Relaxed structures from a DFT study of one Xe atom in organosilicate glass (SiCOH) with one methyl group to three Si (modelled as Si30C10O55H30)

They can include metastable forms, forms that only their symmetry keeps from distorting, and reference structures, such as a clean host or a free molecule. Many lattices were held, and may come from another functional. Learned potentials proposed many of the starting structures, and made any amorphous part.

A cell of the film with one added Xe (10 C, 30 H, 55 O, 30 Si and 1 Xe atoms), relaxed in r2SCAN+rVV10:
126
Lattice="12.0529 -0.1665 0.149 -0.1665 11.8521 0.194 0.1479 0.1981 12.4905" pbc="T T T"
O 10.317 0.074 0.229
O 3.835 9.129 0.526
H 2.93 3.962 0.588
C 8.298 9.462 0.627
O 4.189 1.143 0.666
Si 8.715 5.369 0.73
H 9.37 9.637 0.716
Si 2.616 1.553 0.771
O 6.629 2.047 1.145
O 5.707 7.35 1.12
H 7.785 10.314 1.077
H 1.317 3.583 1.222
H 10.195 7.252 1.218
H 8.038 8.576 1.209
C 2.376 3.305 1.267
O 9.283 2.15 1.434
H 2.856 6.339 1.462
O 7.872 4.321 1.649
Si 10.069 0.762 1.67
Si 5.419 1.127 1.688
Si 4.426 8.177 1.708
O 1.874 0.533 1.828
C 9.661 6.501 1.808
Si 7.865 2.746 1.93
O 5.801 11.469 2.125
H 2.74 3.484 2.284
C 3.153 6.99 2.29
H 10.401 5.909 2.356
O 11.448 1.066 2.464
H 9.032 7.015 2.54
H 2.259 7.502 2.658
O 8.967 11.617 2.709
Si 0.693 0.469 2.936
O 4.964 9.098 2.947
H 11.469 7.83 3.05
O 4.884 1.698 3.12
H 3.54 6.354 3.091
Si 5.675 10.462 3.399
O 7.708 2.447 3.499
O 0.088 10.799 3.475
O 7.17 10.172 3.971
C 11.563 7.926 4.132
Si 8.552 11.005 4.143
O 1.166 1.188 4.3
H 0.507 7.75 4.268
O 4.816 11.245 4.549
Si 4.891 1.01 4.596
H 10.828 7.263 4.598
Si 11.308 9.662 4.645
O 9.715 10.024 4.644
O 8.527 0.398 4.976
Si 7.719 1.809 4.971
O 3.581 1.464 5.378
O 6.188 1.529 5.42
H 6.467 7.806 5.494
H 1.688 3.941 5.644
Si 1.985 1.496 5.67
O 8.438 2.882 5.917
Xe 2.845 7.714 5.92
H 5.623 6.319 5.971
H 7.383 6.406 6.074
C 6.459 6.98 6.212
O 11.816 9.9 6.166
C 1.456 3.121 6.332
H 0.374 3.116 6.506
O 1.733 0.339 6.774
H 11.921 6.678 7.045
H 1.948 3.32 7.289
Si 8.916 3.235 7.408
O 9.708 4.644 7.399
H 0.718 5.46 7.6
Si 11.358 10.08 7.701
C 0.023 6.274 7.817
O 9.895 2.053 7.947
Si 6.409 7.582 7.947
O 10.536 11.458 7.883
O 3.258 10.364 7.954
O 10.424 8.845 8.132
O 7.799 8.383 8.242
O 5.197 8.631 8.224
Si 1.945 11.262 8.221
O 8.133 0.079 8.275
O 7.608 3.325 8.348
H 3.708 4.682 8.32
Si 9.674 0.54 8.485
H 0.493 6.945 8.543
O 0.658 10.286 8.454
Si 10.481 5.464 8.594
Si 4.504 9.917 8.899
O 6.262 6.306 8.953
Si 9.212 8.222 9.001
O 5.502 11.185 8.961
H 3.151 6.167 9.103
O 9.531 6.649 9.175
C 3.641 5.204 9.281
O 2.399 0.307 9.355
Si 6.812 11.836 9.624
O 10.692 4.415 9.808
Si 7.198 2.997 9.882
H 3.007 4.608 9.945
O 6.667 1.474 9.986
Si 5.326 5.446 9.97
O 9.887 0.498 10.09
O 6.029 4.014 10.295
O 9.132 9.002 10.416
O 3.967 9.536 10.37
O 0.216 0.28 10.726
H 1.273 8.089 10.668
O 8.516 3.179 10.81
O 7.311 10.922 10.849
Si 1.815 0.255 10.866
Si 10.025 3.711 11.093
O 6.684 8.432 11.24
Si 10.912 0.855 11.278
O 11.009 2.465 11.433
O 5.248 6.244 11.398
Si 7.905 9.513 11.377
H 2.464 7.03 11.452
C 1.91 7.968 11.552
O 2.215 1.545 11.746
Si 3.038 9.417 11.694
O 2.144 10.773 11.815
Si 6.387 7.123 12.143
O 9.946 4.775 12.3
O 7.779 6.311 12.271
H 1.253 7.889 12.424

A cell of the film with one added Xe (10 C, 30 H, 55 O, 30 Si and 1 Xe atoms), relaxed in r2SCAN+rVV10:
126
Lattice="12.0529 -0.1665 0.149 -0.1665 11.8521 0.194 0.1479 0.1981 12.4905" pbc="T T T"
O 10.439 0.04 0.255
O 3.842 9.238 0.497
C 8.221 9.502 0.613
O 4.231 1.124 0.713
H 2.957 3.934 0.725
H 9.3 9.641 0.689
Si 2.65 1.507 0.783
Si 8.688 5.364 0.793
H 7.742 10.389 1.029
O 5.48 7.259 1.117
O 6.648 2.061 1.207
H 1.29 3.5 1.156
H 10.142 7.302 1.201
H 7.937 8.65 1.237
C 2.343 3.24 1.311
O 9.317 2.075 1.439
Si 10.139 0.711 1.695
Si 5.459 1.103 1.737
Si 4.318 8.247 1.7
O 1.896 0.451 1.797
O 7.97 4.278 1.772
H 2.588 6.48 1.771
C 9.647 6.544 1.814
Si 7.926 2.693 1.983
O 5.879 11.457 2.152
H 10.418 5.975 2.344
H 2.582 3.385 2.369
C 2.858 7.353 2.373
H 2.005 8.04 2.379
O 11.499 1.034 2.513
H 9.03 7.05 2.563
O 9.054 11.541 2.72
Si 0.752 0.417 2.946
O 4.995 9.094 2.917
O 4.907 1.606 3.184
H 11.694 7.675 3.207
H 3.025 7.021 3.4
Si 5.748 10.419 3.401
O 7.793 2.327 3.537
O 0.141 10.754 3.516
Xe 5.098 4.804 3.737
O 7.243 10.075 3.936
Si 8.623 10.9 4.136
O 1.287 1.153 4.275
C 11.743 7.858 4.282
H 0.693 7.758 4.479
O 9.772 9.891 4.617
O 4.924 11.166 4.595
Si 4.967 0.923 4.66
Si 11.378 9.606 4.689
H 11.023 7.193 4.769
O 8.587 0.269 4.998
Si 7.805 1.695 5.011
O 3.663 1.342 5.471
O 6.269 1.456 5.468
H 6.562 7.968 5.535
H 1.898 3.924 5.552
Si 2.056 1.47 5.67
O 8.556 2.758 5.942
H 5.296 6.794 5.918
H 6.997 6.305 5.968
C 1.579 3.142 6.249
C 6.303 7.124 6.182
O 11.817 9.914 6.217
H 0.49 3.203 6.357
O 1.683 0.365 6.793
H 11.956 6.691 7.073
H 2.025 3.346 7.227
Si 8.95 3.196 7.436
O 9.73 4.611 7.407
H 0.729 5.456 7.629
Si 11.346 10.089 7.747
C 0.035 6.274 7.839
Si 6.369 7.611 7.941
O 3.213 10.345 7.898
O 10.525 11.466 7.927
O 9.913 2.056 8.081
H 3.69 4.683 8.235
O 7.778 8.382 8.229
O 10.408 8.857 8.178
Si 1.929 11.269 8.217
O 8.132 0.079 8.28
O 7.594 3.301 8.305
O 5.161 8.646 8.256
O 0.642 10.307 8.503
Si 9.666 0.525 8.553
Si 10.482 5.46 8.595
H 0.493 6.93 8.586
O 5.465 11.238 8.848
O 6.232 6.306 8.912
Si 4.471 9.962 8.855
H 3.122 6.164 9.022
Si 9.18 8.211 9.006
O 9.507 6.638 9.147
C 3.61 5.199 9.198
O 2.45 0.308 9.338
Si 6.768 11.829 9.583
Si 7.167 2.988 9.84
O 10.684 4.44 9.835
H 2.968 4.6 9.852
Si 5.287 5.431 9.91
O 6.653 1.461 9.975
O 9.844 0.429 10.163
O 5.978 3.992 10.219
O 9.059 8.954 10.438
O 3.966 9.656 10.354
O 0.24 0.403 10.64
H 1.434 7.992 10.584
Si 1.828 0.279 10.835
O 8.47 3.212 10.78
O 7.193 10.851 10.786
Si 9.976 3.732 11.095
Si 10.914 0.864 11.289
O 6.622 8.369 11.296
O 10.935 2.474 11.447
O 5.194 6.188 11.355
Si 7.818 9.479 11.375
H 2.621 7.038 11.497
C 2.009 7.945 11.516
O 2.292 1.528 11.739
Si 3.038 9.466 11.666
O 2.052 10.757 11.776
Si 6.279 7.059 12.18
O 9.884 4.792 12.305
H 1.293 7.864 12.339
O 7.658 6.249 12.407

A cell of the film with one added Xe (10 C, 30 H, 55 O, 30 Si and 1 Xe atoms), relaxed in r2SCAN+rVV10:
126
Lattice="12.0529 -0.1665 0.149 -0.1665 11.8521 0.194 0.1479 0.1981 12.4905" pbc="T T T"
O 10.29 0.059 0.21
O 3.832 9.114 0.523
O 4.192 1.103 0.645
H 2.949 3.933 0.586
C 8.298 9.443 0.616
Si 8.704 5.35 0.711
H 9.372 9.616 0.699
Si 2.622 1.525 0.766
O 6.635 2.009 1.122
O 5.712 7.342 1.111
H 7.789 10.291 1.076
H 1.34 3.561 1.236
H 10.187 7.223 1.23
H 8.042 8.551 1.191
C 2.398 3.277 1.269
O 9.285 2.138 1.434
H 2.873 6.311 1.446
O 7.849 4.298 1.614
Si 10.063 0.743 1.656
Si 5.422 1.093 1.668
Si 4.427 8.159 1.702
O 1.882 0.507 1.828
C 9.643 6.47 1.807
Si 7.857 2.727 1.911
O 5.803 11.438 2.113
H 2.773 3.452 2.283
C 3.163 6.96 2.279
O 11.451 1.038 2.435
H 10.373 5.871 2.36
H 9.006 6.98 2.535
H 2.263 7.46 2.65
O 8.965 11.6 2.703
Si 0.689 0.444 2.924
O 4.96 9.075 2.948
O 4.883 1.674 3.095
H 3.557 6.322 3.076
H 11.432 7.811 3.053
Si 5.674 10.44 3.395
O 7.691 2.444 3.482
O 0.081 10.775 3.467
O 7.169 10.155 3.968
C 11.531 7.908 4.135
Si 8.545 10.997 4.14
O 1.146 1.169 4.291
H 0.469 7.714 4.269
O 4.815 11.231 4.539
Si 4.882 0.997 4.575
H 10.784 7.259 4.604
Si 11.3 9.649 4.644
O 9.711 10.027 4.655
O 8.509 0.397 4.962
Si 7.701 1.808 4.955
O 3.567 1.448 5.348
O 6.17 1.529 5.404
H 6.469 7.783 5.484
H 1.686 3.928 5.62
Si 1.974 1.483 5.654
O 8.418 2.882 5.902
Xe 2.835 7.714 5.895
H 5.613 6.302 5.96
H 7.374 6.379 6.071
C 6.452 6.958 6.203
O 11.821 9.886 6.16
C 1.451 3.112 6.311
H 0.37 3.113 6.487
O 1.73 0.332 6.767
H 11.908 6.659 7.023
H 1.946 3.312 7.267
Si 8.896 3.228 7.395
O 9.687 4.637 7.389
H 0.707 5.444 7.583
Si 11.347 10.073 7.689
C 0.011 6.26 7.797
O 9.874 2.044 7.929
Si 6.397 7.565 7.937
O 10.519 11.45 7.855
O 3.241 10.347 7.956
O 10.411 8.838 8.117
O 7.787 8.366 8.233
O 5.185 8.618 8.205
Si 1.933 11.255 8.217
O 8.119 0.067 8.264
O 7.588 3.315 8.336
H 3.691 4.622 8.345
Si 9.661 0.529 8.465
H 0.482 6.934 8.519
O 0.64 10.288 8.452
Si 10.47 5.452 8.58
O 6.241 6.291 8.944
Si 4.494 9.898 8.891
Si 9.203 8.211 8.989
O 5.49 11.167 8.955
H 3.133 6.128 9.09
O 9.527 6.64 9.167
O 2.387 0.303 9.348
C 3.626 5.171 9.291
Si 6.799 11.824 9.616
O 10.684 4.4 9.791
Si 7.185 2.983 9.872
O 6.649 1.462 9.974
H 2.996 4.592 9.974
Si 5.314 5.431 9.969
O 9.887 0.482 10.067
O 6.023 4.003 10.298
O 9.125 8.995 10.403
O 3.968 9.508 10.364
O 0.209 0.26 10.73
H 1.279 8.056 10.666
O 8.51 3.16 10.793
O 7.305 10.916 10.843
Si 1.809 0.239 10.861
Si 10.018 3.695 11.075
O 6.678 8.425 11.227
Si 10.902 0.838 11.264
O 11.002 2.449 11.417
O 5.24 6.237 11.393
Si 7.9 9.505 11.367
H 2.475 7.008 11.456
C 1.915 7.944 11.552
O 2.209 1.526 11.744
Si 3.038 9.397 11.688
O 2.144 10.753 11.798
Si 6.384 7.115 12.13
O 9.938 4.759 12.282
O 7.776 6.303 12.251
H 1.257 7.863 12.423

A cell of the film with one added Xe (10 C, 30 H, 55 O, 30 Si and 1 Xe atoms), relaxed in r2SCAN+rVV10:
126
Lattice="12.0529 -0.1665 0.149 -0.1665 11.8521 0.194 0.1479 0.1981 12.4905" pbc="T T T"
O 10.405 0.067 0.244
H 2.901 3.992 0.528
O 3.826 9.132 0.529
C 8.245 9.538 0.592
O 4.27 1.231 0.697
Si 8.766 5.411 0.73
H 9.323 9.676 0.681
Si 2.679 1.57 0.757
H 10.101 7.446 0.882
H 7.767 10.439 0.981
H 1.29 3.556 1.134
O 5.651 7.309 1.133
O 6.685 2.195 1.192
C 2.358 3.323 1.206
H 7.945 8.704 1.23
O 9.346 2.148 1.431
C 9.76 6.684 1.59
Si 10.148 0.769 1.675
Si 5.496 1.237 1.724
Si 4.432 8.216 1.729
O 1.955 0.552 1.832
O 8.063 4.389 1.79
H 2.75 6.426 1.765
Si 7.971 2.799 1.981
H 10.643 6.199 2.013
O 5.912 11.586 2.142
H 2.688 3.536 2.229
H 9.221 7.179 2.402
O 11.53 1.079 2.462
C 3.153 7.141 2.49
O 9.056 11.623 2.719
Si 0.778 0.499 2.948
H 2.324 7.744 2.872
O 5.053 9.181 2.885
H 11.747 7.794 3.123
O 4.942 1.769 3.165
H 3.576 6.574 3.325
Si 5.76 10.529 3.374
O 7.813 2.425 3.532
O 0.172 10.835 3.513
O 7.238 10.193 3.957
Xe 11.254 4.132 4.072
Si 8.633 10.996 4.141
C 11.734 7.94 4.205
O 1.259 1.243 4.302
H 0.652 7.798 4.457
O 4.882 11.278 4.53
Si 4.96 1.034 4.619
H 10.971 7.279 4.626
O 9.785 9.983 4.608
Si 11.389 9.678 4.659
O 8.617 0.372 4.999
Si 7.804 1.78 5
O 3.657 1.454 5.43
O 6.27 1.517 5.444
H 6.4 7.782 5.488
Si 2.057 1.479 5.702
H 1.824 3.934 5.88
O 8.513 2.849 5.953
H 7.01 6.192 5.981
H 5.267 6.512 5.985
C 6.249 6.953 6.187
O 11.834 9.937 6.192
C 1.571 3.062 6.487
O 1.767 0.276 6.745
H 0.495 3.078 6.686
H 11.941 6.646 7.004
H 2.087 3.145 7.449
O 9.705 4.648 7.431
Si 8.925 3.235 7.452
H 0.74 5.447 7.601
Si 11.337 10.098 7.715
C 0.046 6.27 7.793
Si 6.365 7.529 7.927
O 3.21 10.256 7.945
O 10.519 11.479 7.891
O 9.886 2.067 8.053
O 10.389 8.861 8.109
O 7.792 8.283 8.165
O 5.193 8.604 8.242
Si 1.941 11.215 8.214
O 8.122 0.079 8.282
O 7.577 3.328 8.336
H 3.686 4.598 8.349
Si 9.66 0.533 8.529
H 0.516 6.961 8.499
O 0.62 10.298 8.49
Si 10.508 5.472 8.601
O 6.229 6.264 8.948
Si 4.489 9.896 8.881
O 5.458 11.196 8.876
Si 9.187 8.208 8.97
H 3.114 6.099 9.094
O 9.572 6.658 9.2
O 2.445 0.271 9.331
C 3.614 5.145 9.295
Si 6.757 11.83 9.584
O 10.724 4.423 9.813
Si 7.18 2.986 9.873
O 6.636 1.465 9.967
H 2.983 4.561 9.974
Si 5.297 5.412 9.977
O 9.88 0.431 10.132
O 6.012 3.99 10.313
O 9.06 9.012 10.37
O 4 9.558 10.38
H 1.364 7.971 10.635
O 0.26 0.337 10.685
Si 1.855 0.239 10.843
O 8.518 3.17 10.775
O 7.2 10.884 10.803
Si 10.023 3.708 11.073
Si 10.937 0.848 11.275
O 6.667 8.379 11.261
O 10.998 2.458 11.414
O 5.213 6.215 11.4
Si 7.845 9.506 11.352
H 2.564 6.99 11.503
C 1.973 7.91 11.543
O 2.319 1.502 11.727
Si 3.049 9.398 11.683
O 2.111 10.726 11.783
Si 6.351 7.076 12.165
O 9.94 4.768 12.281
O 7.72 6.233 12.316
H 1.288 7.843 12.395

A cell of the film with one added Xe (10 C, 30 H, 55 O, 30 Si and 1 Xe atoms), relaxed in r2SCAN+rVV10:
126
Lattice="11.9381 -0.1924 -0.2767 -0.1928 12.2302 -0.2485 -0.2786 -0.251 11.684" pbc="T T T"
Si 3.568 7.662 -0.201
C 9.145 9.714 -0.224
O 3.022 9.185 -0.087
O 5.816 3.096 0.033
O 1.29 11.127 -0.012
O 3.368 4.143 0.092
O 0.78 4.568 0.14
O 2.413 6.609 0.193
Si 7.442 10.202 0.243
H 0.086 1.567 0.326
Si 4.253 2.808 0.347
Si 2.207 5.083 0.73
O 10.33 5.114 0.693
H 9.781 9.74 0.663
O 7.733 4.718 0.825
O 4.836 7.408 0.75
O 7.424 11.628 1.048
C 0.609 1.415 1.273
H 1.503 2.043 1.267
O 6.825 9.089 1.256
Si 0.871 11.898 1.347
H 9.463 2.203 1.608
H 11.66 7.69 1.588
Si 9.118 4.646 1.671
O 11.57 10.867 1.722
Si 5.794 8.019 1.876
O 4.152 2.471 1.953
H -0.033 1.775 2.083
H 1.378 8.405 2.228
C 9.454 2.986 2.376
O 6.492 1.427 2.549
O 6.61 6.813 2.543
O 2.074 11.859 2.469
Si 6.866 -0.133 2.64
C 2.217 5.022 2.57
C 0.363 8.326 2.635
O 5.288 11.271 2.619
H 10.429 2.987 2.873
H 2.074 3.997 2.928
O 8.977 5.728 2.886
Si 11.665 9.763 2.918
H 3.172 5.386 2.968
H 1.419 5.645 2.985
O 4.87 8.703 3.02
Si 5.261 2.313 3.109
H 8.699 2.71 3.119
O 5.888 3.743 3.546
H 0.404 7.642 3.491
O 10.152 9.627 3.47
Si 7.767 6.516 3.616
Si 4.857 10.151 3.718
O 7.614 11.848 3.692
Si 2.102 11.4 4.031
O 8.321 7.886 4.243
O 3.386 10.447 4.282
O 0.732 10.591 4.336
O 4.618 1.647 4.437
Si 9.388 8.987 4.729
O 7.12 5.656 4.827
O 5.958 10.2 4.918
Si 6.267 4.307 5.016
Si 7.313 11.091 5.092
H 10.211 5.215 5.173
O 2.439 0.451 5.273
Xe 10.925 1.109 5.546
O 8.57 10.165 5.474
Si 3.736 1.29 5.747
O 10.474 8.342 5.715
O 7.202 3.197 5.789
O 4.88 4.605 5.813
C 10.15 5.52 6.223
O 0.71 7.1 6.441
O 7.264 -0.081 6.533
O 3.287 2.636 6.529
H 9.093 5.622 6.49
Si 11.052 7.085 6.545
O 4.633 0.374 6.739
H 10.568 4.71 6.831
O 2.403 5.085 6.829
Si 3.728 4.154 6.873
H 7.417 9.005 7.284
Si 7.399 3.067 7.401
Si 1.878 6.515 7.4
Si 6.055 0.386 7.511
O 3.167 7.505 7.45
O 6.384 1.913 7.947
O 8.877 2.758 7.985
O 6.984 4.526 7.954
O 10.95 7.498 8.123
H 8.495 10.021 8.249
O 5.591 6.679 8.278
C 7.629 9.356 8.297
H 2.202 9.699 8.329
O 4.383 4.308 8.36
O 5.809 11.633 8.536
Si 4.341 7.679 8.557
O 4.834 9.202 8.569
Si 5.733 5.14 8.761
H 1.191 11.063 8.805
O 1.217 6.41 8.894
H 7.912 8.473 8.88
Si 6.115 10.103 9.024
C 2.033 10.433 9.121
H 2.919 11.068 9.183
H 10.473 0.475 9.443
H 8.729 0.164 9.481
Si 9.154 2.548 9.601
Si -0.019 7.221 9.614
C 9.53 0.777 9.91
H 3.658 1.406 9.929
O 3.748 7.18 9.963
O 10.358 3.522 10.082
O 6.057 5.003 10.334
O 11.106 6.046 10.314
O 7.794 2.97 10.388
O 0.44 8.524 10.449
O 6.174 10.112 10.645
Si 1.563 9.681 10.733
H 9.315 10.131 10.719
H 9.579 0.554 10.981
C 3.443 1.157 10.975
H 2.38 0.923 11.053
Si 10.986 4.632 11.081
H 8.886 8.445 11.056
H 4.017 0.257 11.229
Si 6.714 3.821 11.24

A cell of the film with one added Xe (10 C, 30 H, 55 O, 30 Si and 1 Xe atoms), relaxed in r2SCAN+rVV10:
126
Lattice="11.9381 -0.1924 -0.2767 -0.1928 12.2302 -0.2485 -0.2786 -0.251 11.684" pbc="T T T"
Si 3.569 7.669 -0.202
C 9.146 9.717 -0.226
O 3.021 9.191 -0.096
O 5.82 3.093 0.007
O 1.297 11.14 -0.02
O 3.375 4.152 0.079
O 0.785 4.57 0.142
O 2.413 6.615 0.188
Si 7.446 10.216 0.241
Si 4.258 2.815 0.33
H 0.024 1.558 0.366
Si 2.213 5.088 0.724
O 10.327 5.104 0.685
H 9.784 9.736 0.66
O 7.731 4.705 0.831
O 4.83 7.419 0.757
O 7.435 11.64 1.051
H 1.491 2.042 1.22
O 6.82 9.103 1.248
C 0.6 1.415 1.284
Si 0.875 11.899 1.345
H 9.487 2.204 1.647
H 11.692 7.673 1.614
Si 9.12 4.647 1.672
O 11.582 10.855 1.716
O 4.161 2.481 1.937
Si 5.795 8.034 1.876
H 0.004 1.782 2.125
H 1.405 8.408 2.247
C 9.463 2.998 2.401
O 6.5 1.442 2.546
O 6.615 6.828 2.538
O 2.081 11.864 2.465
Si 6.874 -0.118 2.64
C 2.237 5.027 2.563
O 5.296 11.286 2.62
C 0.391 8.324 2.655
H 10.434 3.017 2.908
H 2.098 4.002 2.923
O 8.981 5.742 2.876
Si 11.679 9.762 2.922
H 3.195 5.391 2.952
H 1.442 5.649 2.985
O 4.876 8.718 3.023
Si 5.265 2.328 3.099
H 8.705 2.727 3.143
O 5.886 3.759 3.539
H 0.439 7.652 3.52
O 10.164 9.624 3.468
Si 7.772 6.528 3.611
Si 4.866 10.167 3.72
O 7.622 11.867 3.694
Si 2.109 11.412 4.029
O 8.323 7.897 4.245
O 3.395 10.463 4.285
O 0.74 10.603 4.338
O 4.615 1.664 4.424
Si 9.394 8.995 4.729
O 7.125 5.666 4.821
O 5.968 10.215 4.919
Si 6.267 4.32 5.009
Si 7.323 11.106 5.092
H 10.228 5.23 5.161
O 2.442 0.466 5.268
Xe 10.93 1.108 5.549
O 8.581 10.18 5.469
Si 3.74 1.306 5.739
O 10.475 8.351 5.72
O 7.198 3.207 5.782
O 4.881 4.621 5.808
C 10.165 5.526 6.213
O 0.717 7.116 6.445
O 7.275 -0.068 6.536
O 3.291 2.65 6.525
H 9.107 5.617 6.482
Si 11.057 7.093 6.546
O 4.641 0.39 6.725
H 10.59 4.714 6.815
O 2.405 5.096 6.832
Si 3.733 4.168 6.871
H 7.425 9.03 7.278
Si 7.403 3.078 7.394
Si 1.883 6.526 7.404
Si 6.059 0.4 7.505
O 3.174 7.513 7.454
O 6.389 1.926 7.945
O 6.992 4.538 7.949
O 8.883 2.769 7.972
O 10.949 7.5 8.125
H 8.495 10.05 8.246
O 5.601 6.691 8.278
C 7.634 9.38 8.292
H 2.199 9.695 8.323
O 4.391 4.321 8.356
O 5.802 11.646 8.528
Si 4.349 7.687 8.56
O 4.839 9.211 8.575
Si 5.742 5.151 8.759
H 1.183 11.057 8.791
O 1.221 6.422 8.898
H 7.922 8.498 8.874
Si 6.118 10.119 9.021
C 2.026 10.432 9.111
H 2.91 11.07 9.171
H 8.734 0.17 9.449
H 10.479 0.476 9.438
Si 9.163 2.554 9.587
Si -0.019 7.227 9.617
C 9.53 0.78 9.892
H 3.655 1.408 9.916
O 3.759 7.182 9.966
O 10.373 3.52 10.07
O 6.069 5.012 10.331
O 11.109 6.048 10.316
O 7.808 2.981 10.379
O 0.433 8.531 10.453
O 6.182 10.137 10.642
Si 1.56 9.687 10.727
H 9.322 10.13 10.717
H 9.563 0.554 10.962
H 2.369 0.943 11.038
C 3.435 1.165 10.963
Si 10.991 4.63 11.076
H 8.878 8.449 11.053
H 3.997 0.26 11.22
Si 6.722 3.822 11.232

A cell of the film with one added Xe (10 C, 30 H, 55 O, 30 Si and 1 Xe atoms), relaxed in r2SCAN+rVV10:
126
Lattice="11.9381 -0.1924 -0.2767 -0.1928 12.2302 -0.2485 -0.2786 -0.251 11.684" pbc="T T T"
Si 3.572 7.657 -0.192
C 9.145 9.707 -0.22
O 3.027 9.179 -0.068
O 1.29 11.118 0.003
O 5.829 3.113 0.084
O 3.373 4.136 0.106
O 0.788 4.561 0.125
O 2.418 6.603 0.202
Si 7.441 10.19 0.248
H 0.1 1.561 0.322
Si 4.264 2.808 0.37
Si 2.206 5.075 0.734
O 10.361 5.125 0.722
H 9.788 9.751 0.661
O 7.762 4.745 0.811
O 4.844 7.397 0.753
O 7.417 11.619 1.049
C 0.62 1.414 1.272
H 1.519 2.035 1.261
O 6.829 9.079 1.268
Si 0.871 11.897 1.357
H 9.466 2.211 1.591
H 11.689 7.697 1.571
Si 9.133 4.655 1.678
O 11.565 10.874 1.734
Si 5.796 8.008 1.884
O 4.144 2.464 1.973
H -0.021 1.787 2.077
H 1.399 8.426 2.226
C 9.447 2.983 2.368
O 2.073 11.853 2.481
Si 6.861 -0.146 2.643
O 6.486 1.414 2.557
C 2.195 5.011 2.573
O 6.611 6.802 2.554
C 0.382 8.334 2.626
O 5.284 11.258 2.624
H 10.412 2.972 2.885
H 2.059 3.983 2.926
O 8.981 5.724 2.902
Si 11.666 9.76 2.921
H 3.14 5.385 2.986
H 1.384 5.623 2.979
O 4.866 8.69 3.024
Si 5.26 2.302 3.123
H 8.675 2.703 3.092
H 0.425 7.644 3.477
O 10.152 9.606 3.468
O 5.893 3.73 3.557
Si 7.766 6.508 3.63
Si 4.855 10.138 3.724
O 7.612 11.836 3.694
Si 2.1 11.39 4.042
O 8.314 7.879 4.258
O 3.384 10.436 4.29
O 0.729 10.583 4.345
O 4.619 1.636 4.453
Si 9.388 8.978 4.734
O 7.118 5.647 4.839
O 5.959 10.186 4.921
Si 6.269 4.295 5.026
Si 7.313 11.081 5.095
H 10.198 5.208 5.194
O 2.438 0.438 5.286
Xe 10.915 1.102 5.545
O 8.575 10.161 5.476
O 10.475 8.335 5.719
Si 3.735 1.278 5.761
O 7.208 3.188 5.798
O 4.88 4.587 5.823
C 10.143 5.518 6.243
O 0.708 7.089 6.445
O 7.262 -0.091 6.535
O 3.28 2.623 6.54
H 9.088 5.623 6.515
Si 11.052 7.08 6.554
O 4.63 0.362 6.753
O 2.404 5.076 6.835
Si 3.725 4.141 6.882
H 10.562 4.709 6.853
H 7.426 8.998 7.288
Si 7.401 3.057 7.411
Si 1.877 6.505 7.404
Si 6.056 0.375 7.518
O 3.164 7.499 7.454
O 6.385 1.902 7.952
O 8.877 2.749 7.999
O 6.982 4.516 7.963
O 10.957 7.503 8.13
O 5.585 6.667 8.283
C 7.637 9.347 8.302
H 2.221 9.702 8.347
H 8.502 10.013 8.255
O 4.38 4.294 8.368
O 5.817 11.623 8.544
Si 4.339 7.672 8.559
O 4.841 9.192 8.563
Si 5.729 5.129 8.767
H 1.215 11.068 8.825
O 1.217 6.402 8.899
H 7.92 8.464 8.884
Si 6.12 10.09 9.027
C 2.051 10.432 9.142
H 2.939 11.063 9.212
H 8.746 0.154 9.486
H 10.487 0.483 9.465
Si 9.147 2.542 9.617
Si -0.014 7.219 9.62
C 9.537 0.774 9.925
H 3.685 1.413 9.944
O 3.745 7.183 9.969
O 10.338 3.527 10.105
O 6.052 4.996 10.34
O 11.105 6.046 10.319
O 7.779 2.953 10.395
O 0.451 8.517 10.456
O 6.172 10.092 10.65
Si 1.571 9.675 10.749
H 9.305 10.115 10.709
H 9.58 0.547 10.995
C 3.479 1.154 10.989
H 2.42 0.9 11.069
Si 10.99 4.635 11.09
H 8.889 8.432 11.075
H 4.07 0.264 11.235
Si 6.72 3.825 11.252
